Relaxed structures from a DFT study of these cases:
- (dimethylamino)trimethylsilane adsorbed on α-cristobalite SiO2(101) with 4.9 single silanols per nm²
- the reaction O-H* + SiMe3(NMe2) → O-SiMe3* + HNMe2 (SiMe3(NMe2) = (dimethylamino)trimethylsilane) on α-cristobalite SiO2(101) with 4.9 single silanols per nm²

They can include metastable forms and reference structures, such as a clean host or a free molecule. Learned potentials proposed many of the starting structures, and made any amorphous part.

A slab (C5H31NO64Si33), relaxed in r2SCAN+rVV10 with the first 40 atoms held:
134
Lattice="12.8567 0 0 -2.0524 12.6918 0 0 0 30" pbc="T T F"
H 7.08 2.814 6
H 3.353 5.987 6
H -0.375 9.16 6
H 8.755 12.333 6
H 1.73 0.184 6.474
H 10.859 3.357 6.474
H 7.132 6.53 6.474
H 3.405 9.703 6.474
O 5.86 1.102 7.332
O 2.133 4.275 7.332
O 11.262 7.448 7.332
O 7.535 10.621 7.332
Si 6.589 2.542 7.355
Si 2.862 5.715 7.355
Si -0.866 8.888 7.355
Si 8.264 12.061 7.355
Si 2.254 0.294 7.843
O 9.266 0.518 7.774
Si 11.383 3.467 7.843
O 5.539 3.691 7.774
Si 7.656 6.64 7.843
O 1.812 6.864 7.774
Si 3.929 9.813 7.843
O 10.942 10.037 7.774
O 0 2.816 7.898
O 9.129 5.989 7.898
O 5.402 9.162 7.898
O 1.675 12.335 7.898
Si 5.232 0.017 8.345
O 2.383 1.84 8.29
Si 1.505 3.19 8.345
O 11.512 5.013 8.29
Si 10.634 6.363 8.345
O 7.785 8.186 8.29
Si 6.907 9.536 8.345
O 4.058 11.358 8.29
O 7.806 2.577 8.414
O 4.078 5.75 8.414
O 0.351 8.923 8.414
O 9.48 12.096 8.414
Si 10.774 11.238 8.849
Si 9.106 1.72 8.853
O 10.408 2.676 8.863
Si 5.377 4.891 8.857
O 6.68 5.846 8.864
Si 1.65 8.067 8.857
O 2.956 9.017 8.864
O -0.775 12.188 8.866
O 5.282 0.64 9.829
O 1.533 3.819 9.83
O 10.665 7.001 9.824
O 6.925 10.17 9.826
O 10.52 10.67 10.338
O 8.925 1.156 10.354
O 5.18 4.332 10.362
O 1.452 7.526 10.37
O 0.085 2.135 11.236
O 9.191 5.327 11.212
O 5.48 8.494 11.244
O 1.744 11.663 11.208
Si 4.606 0.374 11.267
Si 0.872 3.552 11.272
Si 9.984 6.738 11.256
Si 6.257 9.918 11.268
O 3.59 1.594 11.571
O -0.146 4.76 11.614
O 8.965 7.943 11.592
O 5.239 11.119 11.612
Si 9.386 1.365 11.893
Si 5.638 4.521 11.907
Si 1.903 7.729 11.914
Si 11.034 10.844 11.861
O -0.353 10.205 12.004
O 10.858 0.756 12.148
O 7.121 3.933 12.144
O 3.378 7.127 12.159
O 9.502 2.931 12.28
O 5.731 6.083 12.312
O -1.691 12.401 12.278
O 5.746 0.376 12.413
Si 12.411 1.105 12.379
O 2.026 3.552 12.406
Si 8.668 4.308 12.368
O 11.136 6.737 12.392
Si 4.929 7.481 12.39
O 1.993 9.279 12.356
O 7.422 9.929 12.391
Si 1.16 10.674 12.359
Si 3.351 2.68 12.747
Si 8.735 9.059 12.744
O 8.327 0.59 12.826
O 4.602 3.704 12.846
Si -0.392 5.886 12.752
O 0.861 6.904 12.846
O 10.008 10.054 12.838
Si 5.038 12.238 12.776
O 1.282 11.473 13.748
O -0.204 1.797 13.839
O 8.896 5.031 13.817
O 5.143 8.195 13.845
O 3.032 1.891 14.136
H 3.285 0.954 14.152
H 0.703 1.744 14.173
H 9.799 4.982 14.162
O -0.722 5.159 14.175
H 8.673 7.391 14.231
H 6.054 8.207 14.172
O 8.398 8.314 14.156
H 4.839 10.557 14.211
O 4.901 11.519 14.221
H -0.407 4.254 14.282
H -0.861 8.75 14.354
H 1.261 10.932 14.636
H -1.137 11.839 15.03
H 1.577 8.269 15.19
H 3.049 9.235 15.3
C -1.071 8.593 15.415
H 10.698 8.57 15.524
H -0.684 7.612 15.699
C 2.117 8.982 15.812
N 1.315 10.193 16.017
C -1.262 11.574 16.083
H 2.98 11.455 16.273
H 10.523 11.472 16.27
Si -0.391 9.97 16.465
H -0.904 12.409 16.687
H 2.376 8.494 16.761
C 2.065 11.179 16.805
H 1.47 12.082 16.944
H 2.342 10.789 17.792
C -0.534 9.552 18.28
H -0.003 8.628 18.522
H 11.275 9.409 18.558
H -0.133 10.345 18.915

A slab (C5H31NO64Si33), relaxed in r2SCAN+rVV10 with the first 40 atoms held:
134
Lattice="12.8567 0 0 -2.0524 12.6918 0 0 0 30" pbc="T T F"
H 7.08 2.814 6
H 3.353 5.987 6
H -0.375 9.16 6
H 8.755 12.333 6
H 1.73 0.184 6.474
H 10.859 3.357 6.474
H 7.132 6.53 6.474
H 3.405 9.703 6.474
O 5.86 1.102 7.332
O 2.133 4.275 7.332
O 11.262 7.448 7.332
O 7.535 10.621 7.332
Si 6.589 2.542 7.355
Si 2.862 5.715 7.355
Si -0.866 8.888 7.355
Si 8.264 12.061 7.355
Si 2.254 0.294 7.843
O 9.266 0.518 7.774
Si 11.383 3.467 7.843
O 5.539 3.691 7.774
Si 7.656 6.64 7.843
O 1.812 6.864 7.774
Si 3.929 9.813 7.843
O 10.942 10.037 7.774
O 0 2.816 7.898
O 9.129 5.989 7.898
O 5.402 9.162 7.898
O 1.675 12.335 7.898
Si 5.232 0.017 8.345
O 2.383 1.84 8.29
Si 1.505 3.19 8.345
O 11.512 5.013 8.29
Si 10.634 6.363 8.345
O 7.785 8.186 8.29
Si 6.907 9.536 8.345
O 4.058 11.358 8.29
O 7.806 2.577 8.414
O 4.078 5.75 8.414
O 0.351 8.923 8.414
O 9.48 12.096 8.414
Si 9.1 1.72 8.849
Si 5.375 4.893 8.849
O 10.407 2.669 8.867
O 6.681 5.844 8.865
Si 1.652 8.065 8.855
O 2.954 9.021 8.863
Si 10.78 11.241 8.858
O -0.771 12.19 8.864
O 5.262 0.652 9.825
O 1.56 3.818 9.826
O 10.663 6.963 9.845
O 6.947 10.173 9.825
O 8.85 1.156 10.342
O 5.147 4.326 10.341
O 1.466 7.507 10.36
O 10.584 10.702 10.372
O 0.079 2.142 11.188
O 5.519 8.463 11.212
O 1.77 11.654 11.228
Si 4.597 0.386 11.265
Si 0.889 3.545 11.265
O 9.204 5.316 11.296
Si 10.033 6.711 11.307
Si 6.283 9.889 11.26
O 3.574 1.578 11.616
O -0.122 4.761 11.586
O 9.033 7.937 11.642
O 5.243 11.075 11.605
Si 9.365 1.313 11.865
Si 5.651 4.502 11.866
Si 1.94 7.695 11.899
Si 11.051 10.908 11.911
O 10.84 0.686 12
O 7.119 3.854 12.027
O 3.424 7.103 12.125
O -0.332 10.297 12.144
Si 12.357 1.157 12.343
O 9.478 2.863 12.321
O 5.795 6.06 12.28
O 2.034 9.257 12.308
O -1.712 12.46 12.349
O 5.763 0.387 12.388
O 2.034 3.532 12.406
Si 8.643 4.247 12.375
O 11.189 6.698 12.434
Si 4.976 7.448 12.362
O 7.436 9.906 12.395
Si 1.22 10.647 12.379
Si 5.019 12.203 12.745
O 8.348 0.502 12.835
Si 3.369 2.697 12.777
O 4.613 3.731 12.829
Si -0.329 5.843 12.777
O 0.907 6.891 12.84
Si 8.77 9.068 12.767
O 10.014 10.098 12.86
O 12.479 1.971 13.724
O 8.789 4.945 13.841
O 5.204 8.167 13.813
O 1.425 11.37 13.832
H -0.396 4.108 14.147
H 3.172 1.012 14.204
O 3.225 1.974 14.221
O -0.51 5.069 14.188
H 6.107 8.121 14.157
O 8.436 8.357 14.197
H 4.952 10.546 14.241
H 2.332 11.373 14.168
O 4.685 11.471 14.165
H 8.818 7.484 14.342
H 8.284 11.962 14.393
H 9.162 4.409 14.547
H 12.45 1.459 14.623
H 10.119 2.388 14.865
H 10.68 11.524 15.273
H -0.699 12.48 15.394
H 6.946 11.857 15.525
C 8.036 11.871 15.454
H 8.407 10.907 15.809
C 9.923 2.204 15.925
C -1.646 12.248 15.89
N 12.471 0.781 16.042
H 8.842 2.124 16.067
H 1.286 2.039 16.265
Si 10.752 0.608 16.442
H 10.277 3.063 16.499
C 0.362 1.793 16.796
H -0.226 2.708 16.887
H -1.413 11.783 16.857
H 0.622 1.444 17.803
C 10.527 0.322 18.273
H 9.468 0.211 18.519
H 8.983 12.104 18.599
H 10.916 1.154 18.864

A slab (C5H31NO64Si33), relaxed in r2SCAN+rVV10 with the first 40 atoms held:
134
Lattice="12.8567 0 0 -2.0524 12.6918 0 0 0 30" pbc="T T F"
H 7.08 2.814 6
H 3.353 5.987 6
H -0.375 9.16 6
H 8.755 12.333 6
H 1.73 0.184 6.474
H 10.859 3.357 6.474
H 7.132 6.53 6.474
H 3.405 9.703 6.474
O 5.86 1.102 7.332
O 2.133 4.275 7.332
O 11.262 7.448 7.332
O 7.535 10.621 7.332
Si 6.589 2.542 7.355
Si 2.862 5.715 7.355
Si -0.866 8.888 7.355
Si 8.264 12.061 7.355
Si 2.254 0.294 7.843
O 9.266 0.518 7.774
Si 11.383 3.467 7.843
O 5.539 3.691 7.774
Si 7.656 6.64 7.843
O 1.812 6.864 7.774
Si 3.929 9.813 7.843
O 10.942 10.037 7.774
O 0 2.816 7.898
O 9.129 5.989 7.898
O 5.402 9.162 7.898
O 1.675 12.335 7.898
Si 5.232 0.017 8.345
O 2.383 1.84 8.29
Si 1.505 3.19 8.345
O 11.512 5.013 8.29
Si 10.634 6.363 8.345
O 7.785 8.186 8.29
Si 6.907 9.536 8.345
O 4.058 11.358 8.29
O 7.806 2.577 8.414
O 4.078 5.75 8.414
O 0.351 8.923 8.414
O 9.48 12.096 8.414
Si 9.104 1.718 8.853
O 10.406 2.674 8.863
Si 5.377 4.891 8.855
O 6.679 5.847 8.863
Si 1.651 8.065 8.854
O 2.953 9.021 8.864
Si 10.782 11.24 8.851
O -0.775 12.196 8.863
O 5.255 0.672 9.817
O 1.526 3.835 9.822
O 10.632 6.995 9.832
O 6.921 10.176 9.824
O 8.913 1.127 10.344
O 5.182 4.319 10.353
O 1.463 7.493 10.354
O 10.608 10.668 10.352
O 0.016 2.217 11.235
O 5.451 8.525 11.246
O 1.722 11.71 11.208
Si 4.567 0.433 11.251
Si 0.837 3.614 11.258
O 9.159 5.382 11.294
Si 9.963 6.787 11.284
Si 6.235 9.942 11.26
O 3.55 1.642 11.58
O -0.158 4.844 11.577
O 8.977 8.024 11.614
O 5.219 11.155 11.58
Si 9.373 1.357 11.88
Si 5.643 4.53 11.893
Si 1.925 7.72 11.891
Si 11.069 10.918 11.884
O 10.844 0.751 12.148
O 7.109 3.913 12.148
O 9.492 2.928 12.22
O 3.392 7.111 12.16
O 2.045 9.292 12.241
O -0.325 10.307 12.179
O -1.669 12.49 12.226
O 5.761 6.097 12.261
O 5.721 0.446 12.385
Si 12.385 1.16 12.37
O 1.987 3.612 12.396
Si 8.654 4.298 12.399
O 11.132 6.803 12.405
Si 4.943 7.481 12.388
O 7.389 9.973 12.393
Si 1.232 10.679 12.365
Si 3.313 2.75 12.742
Si -0.398 5.943 12.745
Si 4.991 12.273 12.734
O 8.314 0.577 12.826
O 4.579 3.752 12.834
O 0.861 6.955 12.841
Si 8.733 9.153 12.753
O 9.998 10.159 12.831
O -0.24 1.835 13.837
O 5.184 8.164 13.847
O 1.509 11.382 13.809
O 8.865 4.9 13.89
O 4.636 11.541 14.146
H 0.657 1.758 14.192
O 2.967 2.012 14.151
H 9.775 4.94 14.211
O -0.72 5.191 14.153
H 6.076 8.078 14.21
O 8.397 8.489 14.197
H 2.411 11.305 14.152
H 3.352 1.142 14.311
H -0.374 4.298 14.27
H 5.03 10.678 14.316
H 9.087 7.98 14.635
H 11.448 8.662 14.631
H 1.682 8.868 14.891
H -0.687 12.119 14.906
H 10.92 10.93 15.293
C 11.418 8.382 15.687
C -1.206 11.608 15.732
H 11.511 7.295 15.756
C 1.604 8.657 15.958
H 1.758 7.583 16.093
H 10.452 8.68 16.107
H -1.758 12.372 16.298
H 1.314 12.29 16.427
H 2.43 9.168 16.46
N -0.281 10.902 16.587
Si -0.053 9.191 16.653
C 0.696 11.782 17.186
H 1.372 11.23 17.842
H 0.213 12.562 17.789
C -0.123 8.617 18.433
H 0.06 7.542 18.508
H -1.1 8.827 18.875
H 0.629 9.116 19.049

A slab (C5H31NO64Si33), relaxed in r2SCAN+rVV10 with the first 40 atoms held:
134
Lattice="12.8567 0 0 -2.0524 12.6918 0 0 0 30" pbc="T T F"
H 7.08 2.814 6
H 3.353 5.987 6
H -0.375 9.16 6
H 8.755 12.333 6
H 1.73 0.184 6.474
H 10.859 3.357 6.474
H 7.132 6.53 6.474
H 3.405 9.703 6.474
O 5.86 1.102 7.332
O 2.133 4.275 7.332
O 11.262 7.448 7.332
O 7.535 10.621 7.332
Si 6.589 2.542 7.355
Si 2.862 5.715 7.355
Si -0.866 8.888 7.355
Si 8.264 12.061 7.355
Si 2.254 0.294 7.843
O 9.266 0.518 7.774
Si 11.383 3.467 7.843
O 5.539 3.691 7.774
Si 7.656 6.64 7.843
O 1.812 6.864 7.774
Si 3.929 9.813 7.843
O 10.942 10.037 7.774
O 0 2.816 7.898
O 9.129 5.989 7.898
O 5.402 9.162 7.898
O 1.675 12.335 7.898
Si 5.232 0.017 8.345
O 2.383 1.84 8.29
Si 1.505 3.19 8.345
O 11.512 5.013 8.29
Si 10.634 6.363 8.345
O 7.785 8.186 8.29
Si 6.907 9.536 8.345
O 4.058 11.358 8.29
O 7.806 2.577 8.414
O 4.078 5.75 8.414
O 0.351 8.923 8.414
O 9.48 12.096 8.414
Si 1.646 8.065 8.849
Si 9.104 1.718 8.857
O 10.408 2.672 8.864
Si 5.377 4.895 8.859
O 6.683 5.843 8.864
O 2.953 9.014 8.867
Si 10.781 11.24 8.852
O -0.774 12.196 8.863
O 5.271 0.652 9.826
O 1.536 3.828 9.825
O 10.642 6.993 9.83
O 6.958 10.156 9.83
O 1.392 7.499 10.34
O 8.905 1.154 10.36
O 5.17 4.363 10.373
O 10.607 10.676 10.355
O 0.044 2.164 11.207
O 5.497 8.469 11.218
O 1.769 11.645 11.212
Si 4.601 0.375 11.26
Si 0.853 3.567 11.255
O 9.206 5.325 11.268
Si 9.984 6.749 11.28
Si 6.287 9.884 11.268
O 3.574 1.574 11.596
O -0.153 4.779 11.598
O 8.972 7.955 11.63
O 5.26 11.098 11.565
Si 9.361 1.344 11.904
Si 5.622 4.55 11.919
Si 1.904 7.677 11.863
Si 11.067 10.897 11.893
O 3.371 7.034 12.014
O 10.843 0.755 12.143
O 7.098 3.946 12.147
O -0.317 10.29 12.159
O 9.451 2.905 12.309
O 2.038 9.233 12.28
O -1.674 12.464 12.27
O 5.749 0.372 12.399
Si 12.388 1.142 12.363
O 2.004 3.545 12.392
Si 8.646 4.302 12.401
O 5.707 6.098 12.382
O 11.158 6.761 12.393
Si 4.884 7.499 12.371
O 7.425 9.9 12.414
Si 1.239 10.632 12.369
Si 3.333 2.692 12.742
Si 5.022 12.191 12.735
O 8.325 0.521 12.84
O 4.585 3.709 12.842
Si -0.389 5.891 12.752
O 0.883 6.891 12.847
Si 8.776 9.083 12.788
O 10.009 10.128 12.831
O 4.999 8.329 13.744
O -0.242 1.862 13.814
O 1.503 11.343 13.819
O 8.823 4.991 13.867
H 4.953 10.457 14.111
H 2.432 11.351 14.095
O 4.692 11.394 14.12
H 3.288 1.017 14.224
H 0.658 1.806 14.162
O 3.016 1.941 14.157
H -0.447 4.227 14.244
H 9.728 5.072 14.196
O -0.711 5.152 14.167
H 2.844 5.454 14.312
H 8.321 7.51 14.297
O 8.679 8.401 14.25
H 4.576 7.998 14.633
H 6.041 5.804 14.972
H 1.991 7.789 15.293
C 2.743 5.196 15.369
H 2.856 4.112 15.458
H 2.708 9.382 15.549
H 1.728 5.452 15.678
H 5.783 4.364 15.943
C 5.75 5.457 15.966
C 2.624 8.372 15.961
N 3.958 7.771 16.058
Si 4.034 6.029 16.415
H 4.922 9.608 16.425
H 6.509 5.79 16.676
H 5.846 8.181 16.901
H 2.13 8.45 16.938
C 4.845 8.611 16.87
H 4.476 8.728 17.896
C 3.693 5.734 18.228
H 3.705 4.664 18.447
H 2.712 6.116 18.521
H 4.443 6.206 18.867

A slab (C5H31NO64Si33), relaxed in r2SCAN+rVV10 with the first 40 atoms held:
134
Lattice="12.8567 0 0 -2.0524 12.6918 0 0 0 30" pbc="T T F"
H 7.08 2.814 6
H 3.353 5.987 6
H -0.375 9.16 6
H 8.755 12.333 6
H 1.73 0.184 6.474
H 10.859 3.357 6.474
H 7.132 6.53 6.474
H 3.405 9.703 6.474
O 5.86 1.102 7.332
O 2.133 4.275 7.332
O 11.262 7.448 7.332
O 7.535 10.621 7.332
Si 6.589 2.542 7.355
Si 2.862 5.715 7.355
Si -0.866 8.888 7.355
Si 8.264 12.061 7.355
Si 2.254 0.294 7.843
O 9.266 0.518 7.774
Si 11.383 3.467 7.843
O 5.539 3.691 7.774
Si 7.656 6.64 7.843
O 1.812 6.864 7.774
Si 3.929 9.813 7.843
O 10.942 10.037 7.774
O 0 2.816 7.898
O 9.129 5.989 7.898
O 5.402 9.162 7.898
O 1.675 12.335 7.898
Si 5.232 0.017 8.345
O 2.383 1.84 8.29
Si 1.505 3.19 8.345
O 11.512 5.013 8.29
Si 10.634 6.363 8.345
O 7.785 8.186 8.29
Si 6.907 9.536 8.345
O 4.058 11.358 8.29
O 7.806 2.577 8.414
O 4.078 5.75 8.414
O 0.351 8.923 8.414
O 9.48 12.096 8.414
Si 9.108 1.719 8.854
O 10.407 2.678 8.864
Si 5.378 4.894 8.852
O 6.681 5.849 8.863
Si 1.65 8.064 8.853
O 2.952 9.021 8.864
Si 10.779 11.237 8.852
O -0.775 12.192 8.864
O 5.218 0.646 9.834
O 1.522 3.848 9.812
O 10.657 7.008 9.822
O 6.927 10.181 9.822
O 1.462 7.474 10.345
O 10.575 10.656 10.345
O 8.94 1.149 10.358
O 5.198 4.332 10.357
O 0.084 2.177 11.236
O 9.197 5.352 11.24
O 5.441 8.535 11.227
Si 4.567 0.448 11.299
Si 0.855 3.603 11.252
Si 9.98 6.771 11.261
Si 6.241 9.944 11.257
O 1.729 11.724 11.333
O 3.572 1.672 11.638
O -0.182 4.802 11.576
O 8.961 7.978 11.589
O 5.228 11.155 11.589
Si 9.408 1.363 11.896
Si 5.663 4.562 11.891
Si 1.925 7.699 11.882
Si 11.053 10.865 11.879
O 3.397 7.092 12.148
O -0.343 10.23 12.115
O 10.884 0.781 12.174
O 7.132 3.952 12.16
O 2.043 9.266 12.231
O -1.668 12.432 12.24
O 9.497 2.931 12.273
O 5.789 6.131 12.26
O 5.764 0.471 12.393
Si 12.443 1.134 12.381
O 2.015 3.652 12.368
Si 8.682 4.316 12.382
O 11.134 6.788 12.396
Si 4.938 7.497 12.372
O 7.394 9.951 12.392
Si 1.192 10.63 12.408
Si -0.4 5.917 12.732
Si 8.723 9.097 12.739
Si 5.019 12.277 12.741
O 8.36 0.558 12.83
Si 3.331 2.798 12.791
O 4.611 3.798 12.847
O 0.871 6.912 12.829
O 9.987 10.1 12.831
O -0.132 1.806 13.84
O 8.927 5.003 13.847
O 5.162 8.197 13.83
O 1.332 11.201 13.918
H 0.792 1.777 14.136
H 9.848 4.991 14.147
O -0.75 5.177 14.144
O 2.999 2.136 14.21
H 6.067 8.156 14.17
O 8.379 8.362 14.153
H 4.945 10.622 14.246
H 2.214 11.455 14.21
O 4.697 11.55 14.165
H 6.483 2.24 14.25
H -0.367 4.304 14.287
H 8.763 7.49 14.298
H 3.604 2.222 15.043
H 7.86 2.909 15.118
H 4.721 4.926 15.135
C 6.952 2.311 15.234
H 7.258 1.309 15.542
H 6.352 5.375 15.621
C 5.433 4.888 15.962
H 5.197 0.354 16.071
H 3.468 0.287 16.432
N 4.297 2.221 16.464
Si 5.825 3.133 16.458
C 4.41 0.776 16.697
H 5.033 5.48 16.788
H 2.278 2.305 17.051
H 3.124 3.856 17.086
C 3.229 2.79 17.29
H 4.637 0.544 17.746
C 6.595 3.114 18.162
H 7.531 3.679 18.152
H 3.418 2.654 18.363
H 6.83 2.1 18.494
H 5.946 3.573 18.911

A slab (C5H31NO64Si33), relaxed in r2SCAN+rVV10 with the first 40 atoms held:
134
Lattice="12.8567 0 0 -2.0524 12.6918 0 0 0 30" pbc="T T F"
H 7.08 2.814 6
H 3.353 5.987 6
H -0.375 9.16 6
H 8.755 12.333 6
H 1.73 0.184 6.474
H 10.859 3.357 6.474
H 7.132 6.53 6.474
H 3.405 9.703 6.474
O 5.86 1.102 7.332
O 2.133 4.275 7.332
O 11.262 7.448 7.332
O 7.535 10.621 7.332
Si 6.589 2.542 7.355
Si 2.862 5.715 7.355
Si -0.866 8.888 7.355
Si 8.264 12.061 7.355
Si 2.254 0.294 7.843
O 9.266 0.518 7.774
Si 11.383 3.467 7.843
O 5.539 3.691 7.774
Si 7.656 6.64 7.843
O 1.812 6.864 7.774
Si 3.929 9.813 7.843
O 10.942 10.037 7.774
O 0 2.816 7.898
O 9.129 5.989 7.898
O 5.402 9.162 7.898
O 1.675 12.335 7.898
Si 5.232 0.017 8.345
O 2.383 1.84 8.29
Si 1.505 3.19 8.345
O 11.512 5.013 8.29
Si 10.634 6.363 8.345
O 7.785 8.186 8.29
Si 6.907 9.536 8.345
O 4.058 11.358 8.29
O 7.806 2.577 8.414
O 4.078 5.75 8.414
O 0.351 8.923 8.414
O 9.48 12.096 8.414
Si 9.105 1.719 8.852
O 10.408 2.673 8.865
Si 5.379 4.894 8.853
O 6.681 5.849 8.863
Si 1.65 8.064 8.854
O 2.952 9.02 8.864
Si 10.778 11.238 8.853
O -0.774 12.191 8.865
O 5.225 0.643 9.834
O 1.534 3.831 9.819
O 10.669 7.005 9.824
O 6.939 10.182 9.821
O 8.902 1.154 10.353
O 5.201 4.334 10.358
O 1.459 7.484 10.35
O 10.566 10.673 10.353
O 9.228 5.325 11.23
O 5.448 8.53 11.211
Si 4.577 0.439 11.297
O 0.089 2.167 11.25
Si 0.869 3.586 11.261
Si 10.002 6.747 11.264
Si 6.253 9.935 11.253
O 1.728 11.72 11.324
O 3.588 1.669 11.636
O -0.16 4.793 11.57
O 8.973 7.947 11.597
O 5.249 11.151 11.587
Si 9.394 1.348 11.883
Si 5.681 4.562 11.89
Si 1.924 7.7 11.888
Si 11.042 10.87 11.889
O 10.865 0.728 12.101
O 7.15 3.948 12.141
O 3.401 7.099 12.138
O -0.35 10.238 12.111
O 9.514 2.911 12.284
O 5.798 6.132 12.257
O 2.031 9.267 12.252
O -1.698 12.425 12.3
O 5.766 0.448 12.395
Si 12.409 1.139 12.389
O 2.032 3.639 12.379
Si 8.7 4.301 12.377
O 11.151 6.764 12.404
Si 4.944 7.496 12.361
O 7.406 9.922 12.389
Si 1.185 10.636 12.405
Si -0.381 5.893 12.739
Si 8.731 9.066 12.743
Si 5.022 12.262 12.746
O 8.35 0.564 12.843
Si 3.364 2.805 12.778
O 0.88 6.902 12.836
O 9.99 10.078 12.839
O 4.635 3.798 12.851
O -0.184 1.865 13.806
O 8.935 5.003 13.834
O 5.166 8.21 13.814
O 1.304 11.233 13.909
O -0.706 5.121 14.139
O 3.153 2.152 14.247
H -0.373 4.216 14.211
H 9.841 4.953 14.17
H 6.069 8.17 14.159
O 8.404 8.329 14.162
H 4.913 10.573 14.206
H 2.178 11.497 14.217
O 4.712 11.516 14.16
H 8.709 7.419 14.257
H 8.287 11.872 14.313
H 2.266 1.799 14.374
H 12.538 1.322 14.688
H 10.118 2.277 14.942
H 10.681 11.37 15.162
H 6.948 11.719 15.437
C 8.038 11.726 15.367
H -0.675 12.262 15.41
H 8.401 10.742 15.672
C -1.65 12.032 15.849
C 9.959 2.034 15.995
N 12.492 0.575 16.056
H 8.88 1.98 16.159
Si 10.757 0.404 16.427
H 1.336 1.75 16.487
H 10.339 2.865 16.594
H -1.475 11.494 16.79
C 0.369 1.495 16.931
H -0.192 2.421 17.066
H 0.562 1.056 17.918
C 10.529 0.014 18.239
H 8.988 11.781 18.516
H 7.416 12.572 18.467
H 10.904 0.812 18.883

A slab (H16O64Si32), relaxed in r2SCAN+rVV10 with the first 40 atoms held:
112
Lattice="12.8567 0 0 -2.0524 12.6918 0 0 0 30" pbc="T T F"
H 7.08 2.814 6
H 3.353 5.987 6
H -0.375 9.16 6
H 8.755 12.333 6
H 1.73 0.184 6.474
H 10.859 3.357 6.474
H 7.132 6.53 6.474
H 3.405 9.703 6.474
O 5.86 1.102 7.332
O 2.133 4.275 7.332
O 11.262 7.448 7.332
O 7.535 10.621 7.332
Si 6.589 2.542 7.355
Si 2.862 5.715 7.355
Si -0.866 8.888 7.355
Si 8.264 12.061 7.355
Si 2.254 0.294 7.843
O 9.266 0.518 7.774
Si 11.383 3.467 7.843
O 5.539 3.691 7.774
Si 7.656 6.64 7.843
O 1.812 6.864 7.774
Si 3.929 9.813 7.843
O 10.942 10.037 7.774
O 0 2.816 7.898
O 9.129 5.989 7.898
O 5.402 9.162 7.898
O 1.675 12.335 7.898
Si 5.232 0.017 8.345
O 2.383 1.84 8.29
Si 1.505 3.19 8.345
O 11.512 5.013 8.29
Si 10.634 6.363 8.345
O 7.785 8.186 8.29
Si 6.907 9.536 8.345
O 4.058 11.358 8.29
O 7.806 2.577 8.414
O 4.078 5.75 8.414
O 0.351 8.923 8.414
O 9.48 12.096 8.414
Si 10.775 11.238 8.85
Si 9.107 1.72 8.853
O 10.408 2.676 8.863
Si 5.378 4.893 8.855
O 6.68 5.848 8.863
Si 1.65 8.066 8.855
O 2.953 9.02 8.865
O -0.774 12.187 8.866
O 5.256 0.622 9.841
O 1.533 3.828 9.825
O 10.667 7.008 9.82
O 6.927 10.179 9.822
O 10.53 10.663 10.338
O 8.931 1.153 10.354
O 5.189 4.331 10.359
O 1.452 7.51 10.361
O 0.116 2.127 11.234
O 9.206 5.332 11.212
O 5.468 8.516 11.231
Si 4.613 0.396 11.301
Si 0.871 3.56 11.267
Si 9.99 6.748 11.255
Si 6.259 9.932 11.265
O 1.735 11.691 11.305
O 3.611 1.624 11.617
O -0.166 4.75 11.606
O 8.967 7.947 11.591
O 5.247 11.139 11.611
Si 9.408 1.366 11.888
Si 5.667 4.543 11.894
Si 1.918 7.69 11.902
Si 11.037 10.836 11.864
O -0.351 10.187 12.012
O 10.881 0.756 12.132
O 7.14 3.935 12.133
O 3.399 7.098 12.128
O 9.524 2.933 12.265
O 5.777 6.109 12.278
O 2.009 9.246 12.341
O -1.672 12.392 12.271
O 5.769 0.4 12.428
Si 12.434 1.099 12.376
O 2.032 3.595 12.394
Si 8.688 4.308 12.365
O 11.149 6.755 12.385
Si 4.942 7.486 12.373
O 7.424 9.934 12.386
Si 1.161 10.621 12.372
Si -0.396 5.88 12.745
Si 8.733 9.06 12.747
O 8.352 0.595 12.83
Si 3.362 2.747 12.757
O 4.619 3.759 12.846
O 0.88 6.871 12.836
O 10.01 10.051 12.838
Si 5.059 12.25 12.784
O -0.185 1.788 13.834
O 8.914 5.02 13.817
O 5.135 8.192 13.832
O 1.289 11.353 13.823
H 0.722 1.749 14.168
O 3.015 2.03 14.177
H 9.812 4.961 14.171
O -0.751 5.164 14.165
H 6.036 8.189 14.183
O 8.389 8.321 14.156
H 4.854 10.576 14.242
O 4.91 11.537 14.226
H -0.387 4.286 14.323
H 8.696 7.413 14.266
H 3.458 1.196 14.366
H 1.296 10.8 14.607
